Relaxed crystal structures

Mo4RhB4 (Pmmm), relaxed in r2SCAN:
{"group": "Pmmm", "cell": {"a": 3.047, "b": 4.664, "c": 7.174}, "sites": [["Mo", "2q", 0, 0, 0.3269], ["Mo", "2t", 0.5, 0.5, 0.2096], ["Rh", "1b", 0.5, 0, 0], ["B", "2m", 0, 0.3178, 0], ["B", "2p", 0.5, 0.3029, 0.5]]}

Mo4RhB4 (C2/m), relaxed in r2SCAN:
{"group": "C2/m", "cell": {"a": 8.59, "b": 3.188, "c": 7.502, "beta": 109.38}, "sites": [["Rh", "2a", 0, 0, 0], ["Mo", "4i", 0.1131, 0, 0.3922], ["Mo", "4i", 0.7669, 0, 0.1784], ["B", "4i", 0.4065, 0, 0.3901], ["B", "4i", 0.4575, 0, 0.1734]]}

Mo4RhB4 (P-4m2), relaxed in r2SCAN:
{"group": "P-4m2", "cell": {"a": 3.108, "c": 10.038}, "sites": [["Rh", "1a", 0, 0, 0], ["Mo", "2f", 0.5, 0.5, 0.1699], ["Mo", "2g", 0, 0.5, 0.4122], ["B", "2e", 0, 0, 0.2377], ["B", "2g", 0, 0.5, 0.6617]]}

Mo4RhB4 (C2/m), relaxed in r2SCAN:
{"group": "C2/m", "cell": {"a": 8.542, "b": 3.157, "c": 14.833, "beta": 104.63}, "sites": [["Mo", "4i", 0.1678, 0, 0.0531], ["Mo", "4i", 0.9258, 0, 0.1607], ["Mo", "4i", 0.2623, 0, 0.2667], ["Mo", "4i", 0.018, 0, 0.3722], ["Rh", "4i", 0.3436, 0, 0.4599], ["B", "4i", 0.4642, 0, 0.0539], ["B", "4i", 0.6307, 0, 0.161], ["B", "4i", 0.5581, 0, 0.2695], ["B", "4i", 0.7213, 0, 0.3792]]}

Mo4RhB4 (C2/m), relaxed in r2SCAN:
{"group": "C2/m", "cell": {"a": 17.318, "b": 3.117, "c": 15.816, "beta": 114.93}, "sites": [["Mo", "4i", 0.965, 0, 0.0683], ["Mo", "4i", 0.1497, 0, 0.1451], ["Mo", "4i", 0.0784, 0, 0.2809], ["Mo", "4i", 0.2635, 0, 0.3556], ["Rh", "4i", 0.179, 0, 0.4734], ["B", "4i", 0.5559, 0, 0.0474], ["B", "4i", 0.5597, 0, 0.167], ["B", "4i", 0.6718, 0, 0.2629], ["B", "4i", 0.6786, 0, 0.3833], ["Mo", "4i", 0.4574, 0, 0.5909], ["Mo", "4i", 0.5714, 0, 0.8029], ["Mo", "4i", 0.6864, 0, 0.0161], ["Mo", "4i", 0.801, 0, 0.2292], ["Rh", "4i", 0.9172, 0, 0.4309], ["B", "4i", 0.0495, 0, 0.6881], ["B", "4i", 0.1662, 0, 0.8998], ["B", "4i", 0.2806, 0, 0.1129], ["B", "4i", 0.3967, 0, 0.3266]]}

Mo4RhB4 (C2/m), relaxed in r2SCAN:
{"group": "C2/m", "cell": {"a": 8.558, "b": 3.146, "c": 21.59, "beta": 93.64}, "sites": [["Mo", "4i", 0.1502, 0, 0.0359], ["Mo", "4i", 0.8727, 0, 0.107], ["Mo", "4i", 0.173, 0, 0.1779], ["Mo", "4i", 0.8954, 0, 0.25], ["Mo", "4i", 0.1969, 0, 0.3203], ["Mo", "4i", 0.918, 0, 0.3914], ["Rh", "4i", 0.2114, 0, 0.4483], ["Rh", "2d", 0, 0.5, 0.5], ["B", "4i", 0.446, 0, 0.0356], ["B", "4i", 0.5761, 0, 0.107], ["B", "4i", 0.4691, 0, 0.1787], ["B", "4i", 0.6002, 0, 0.25], ["B", "4i", 0.4914, 0, 0.3224], ["B", "4i", 0.6187, 0, 0.3954]]}

Mo4RhB4 (C2/m), relaxed in r2SCAN:
{"group": "C2/m", "cell": {"a": 10.343, "b": 3.173, "c": 11.814, "beta": 93.25}, "sites": [["Mo", "4i", 0.8616, 0, 0.9898], ["Mo", "4i", 0.9771, 0, 0.2147], ["Mo", "4i", 0.7009, 0, 0.2067], ["Mo", "4i", 0.8272, 0, 0.4309], ["Rh", "4i", 0.5544, 0, 0.3973], ["B", "4i", 0.5, 0, 0.0778], ["B", "4i", 0.3375, 0, 0.1337], ["B", "4i", 0.3422, 0, 0.2927], ["B", "4i", 0.1829, 0, 0.3551]]}

Mo2RhB2 (Immm), relaxed in r2SCAN:
{"group": "Immm", "cell": {"a": 7.311, "b": 4.738, "c": 3.207}, "sites": [["Rh", "2a", 0, 0, 0], ["Mo", "4f", 0.1946, 0.5, 0], ["B", "4h", 0, 0.3115, 0.5]]}

Mo4RhB4 (C2/m), relaxed in r2SCAN:
{"group": "C2/m", "cell": {"a": 8.603, "b": 3.181, "c": 56.685, "beta": 92.99}, "sites": [["Mo", "4i", 0.1488, 0, 0.0135], ["Mo", "4i", 0.8698, 0, 0.0405], ["Mo", "4i", 0.1676, 0, 0.0675], ["Mo", "4i", 0.8887, 0, 0.0945], ["Mo", "4i", 0.1859, 0, 0.1215], ["Mo", "4i", 0.9072, 0, 0.1484], ["Mo", "4i", 0.2058, 0, 0.1756], ["Mo", "4i", 0.9268, 0, 0.2025], ["Mo", "4i", 0.2198, 0, 0.229], ["Mo", "4i", 0.6646, 0, 0.2736], ["Mo", "4i", 0.9514, 0, 0.3006], ["Mo", "4i", 0.3954, 0, 0.3445], ["Mo", "4i", 0.6821, 0, 0.3716], ["Mo", "4i", 0.1262, 0, 0.4155], ["Mo", "4i", 0.4127, 0, 0.4426], ["Mo", "4i", 0.8567, 0, 0.4865], ["Rh", "4i", 0.942, 0, 0.2516], ["Rh", "4i", 0.6734, 0, 0.3226], ["Rh", "4i", 0.4041, 0, 0.3935], ["Rh", "4i", 0.1347, 0, 0.4645], ["B", "4i", 0.4454, 0, 0.0135], ["B", "4i", 0.5734, 0, 0.0405], ["B", "4i", 0.4639, 0, 0.0675], ["B", "4i", 0.5922, 0, 0.0945], ["B", "4i", 0.4829, 0, 0.1216], ["B", "4i", 0.6111, 0, 0.1486], ["B", "4i", 0.5016, 0, 0.1756], ["B", "4i", 0.6317, 0, 0.2029], ["B", "4i", 0.5279, 0, 0.2301], ["B", "4i", 0.3595, 0, 0.274], ["B", "4i", 0.2557, 0, 0.3004], ["B", "4i", 0.0907, 0, 0.3448], ["B", "4i", 0.9869, 0, 0.3713], ["B", "4i", 0.8212, 0, 0.4158], ["B", "4i", 0.7176, 0, 0.4423], ["B", "4i", 0.5519, 0, 0.4868]]}

Mo4RhB4 (C2/m), relaxed in r2SCAN:
{"group": "C2/m", "cell": {"a": 8.542, "b": 3.156, "c": 29.667, "beta": 104.59}, "sites": [["Mo", "4i", 0.1678, 0, 0.0269], ["Mo", "4i", 0.9257, 0, 0.0802], ["Mo", "4i", 0.2615, 0, 0.1335], ["Mo", "4i", 0.0195, 0, 0.1874], ["Mo", "4i", 0.3554, 0, 0.2404], ["Mo", "4i", 0.1118, 0, 0.2932], ["Rh", "4i", 0.4372, 0, 0.3369], ["B", "4i", 0.4636, 0, 0.0267], ["B", "4i", 0.6294, 0, 0.0803], ["B", "4i", 0.5575, 0, 0.134], ["B", "4i", 0.7241, 0, 0.1875], ["B", "4i", 0.6515, 0, 0.2418], ["B", "4i", 0.8143, 0, 0.2966], ["Mo", "4i", 0.169, 0, 0.5263], ["Mo", "4i", 0.9249, 0, 0.5796], ["Rh", "4i", 0.2501, 0, 0.6231], ["B", "4i", 0.4639, 0, 0.5274], ["B", "4i", 0.6274, 0, 0.5823]]}

Mo4RhB4 (Amm2), relaxed in r2SCAN:
{"group": "Amm2", "cell": {"a": 28.681, "b": 3.159, "c": 8.543}, "sites": [["Mo", "2a", 0, 0, 0.8555], ["Mo", "4c", 0.0532, 0, 0.1444], ["Mo", "4c", 0.1072, 0, 0.8559], ["Mo", "4c", 0.1602, 0, 0.1452], ["Mo", "4c", 0.213, 0, 0.8554], ["Rh", "4c", 0.2568, 0, 0.1427], ["B", "2a", 0, 0, 0.559], ["B", "4c", 0.0537, 0, 0.4401], ["B", "4c", 0.1073, 0, 0.5604], ["B", "4c", 0.1617, 0, 0.4402], ["B", "4c", 0.2165, 0, 0.5554], ["Mo", "2b", 0.5, 0, 0.4182], ["Mo", "4c", 0.4463, 0, 0.707], ["Mo", "4c", 0.3935, 0, 0.4173], ["Mo", "4c", 0.3407, 0, 0.7078], ["Rh", "4c", 0.2968, 0, 0.4204], ["B", "2b", 0.5, 0, 0.1228], ["B", "4c", 0.4462, 0, 0.0029], ["B", "4c", 0.392, 0, 0.1224], ["B", "4c", 0.3371, 0, 0.0078]]}

Mo4RuB4 (C2/m), relaxed in r2SCAN:
{"group": "C2/m", "cell": {"a": 8.635, "b": 3.102, "c": 14.903, "beta": 104.85}, "sites": [["Mo", "4i", 0.1679, 0, 0.0527], ["Mo", "4i", 0.9267, 0, 0.1604], ["Mo", "4i", 0.2636, 0, 0.2668], ["Mo", "4i", 0.0206, 0, 0.3718], ["Ru", "4i", 0.3475, 0, 0.4647], ["B", "4i", 0.4651, 0, 0.0536], ["B", "4i", 0.6311, 0, 0.1606], ["B", "4i", 0.56, 0, 0.2681], ["B", "4i", 0.7222, 0, 0.3773]]}

Mo4RuB4 (C2/m), relaxed in r2SCAN:
{"group": "C2/m", "cell": {"a": 8.655, "b": 3.128, "c": 7.594, "beta": 109.4}, "sites": [["Ru", "2a", 0, 0, 0], ["Mo", "4i", 0.1136, 0, 0.3925], ["Mo", "4i", 0.766, 0, 0.1793], ["B", "4i", 0.4076, 0, 0.3922], ["B", "4i", 0.4579, 0, 0.178]]}

Mo4RhB4 (C2/m), relaxed in r2SCAN:
{"group": "C2/m", "cell": {"a": 10.453, "b": 3.146, "c": 11.883, "beta": 93.73}, "sites": [["Mo", "4i", 0.8612, 0, 0.9919], ["Mo", "4i", 0.9833, 0, 0.2184], ["Mo", "4i", 0.7065, 0, 0.1991], ["Rh", "4i", 0.8171, 0, 0.4179], ["Mo", "4i", 0.5522, 0, 0.4081], ["B", "4i", 0.5026, 0, 0.0783], ["B", "4i", 0.3432, 0, 0.1346], ["B", "4i", 0.3466, 0, 0.2925], ["B", "4i", 0.1817, 0, 0.344]]}

Mo4RhB4 (C2/m), relaxed in r2SCAN:
{"group": "C2/m", "cell": {"a": 8.605, "b": 3.182, "c": 28.33, "beta": 92.94}, "sites": [["Mo", "4i", 0.0871, 0, 0.1149], ["Mo", "4i", 0.1112, 0, 0.311], ["Mo", "4i", 0.1307, 0, 0.4192], ["Mo", "4i", 0.1483, 0, 0.5269], ["Mo", "4i", 0.1681, 0, 0.6351], ["Mo", "4i", 0.1818, 0, 0.742], ["Mo", "4i", 0.3566, 0, 0.9729], ["Mo", "4i", 0.3736, 0, 0.1689], ["Rh", "4i", 0.0962, 0, 0.213], ["Rh", "4i", 0.3652, 0, 0.0709], ["B", "4i", 0.0518, 0, 0.9735], ["B", "4i", 0.2174, 0, 0.8846], ["B", "4i", 0.321, 0, 0.8319], ["B", "4i", 0.4063, 0, 0.3103], ["B", "4i", 0.4264, 0, 0.4188], ["B", "4i", 0.4454, 0, 0.5271], ["B", "4i", 0.4638, 0, 0.6351], ["B", "4i", 0.49, 0, 0.7442]]}
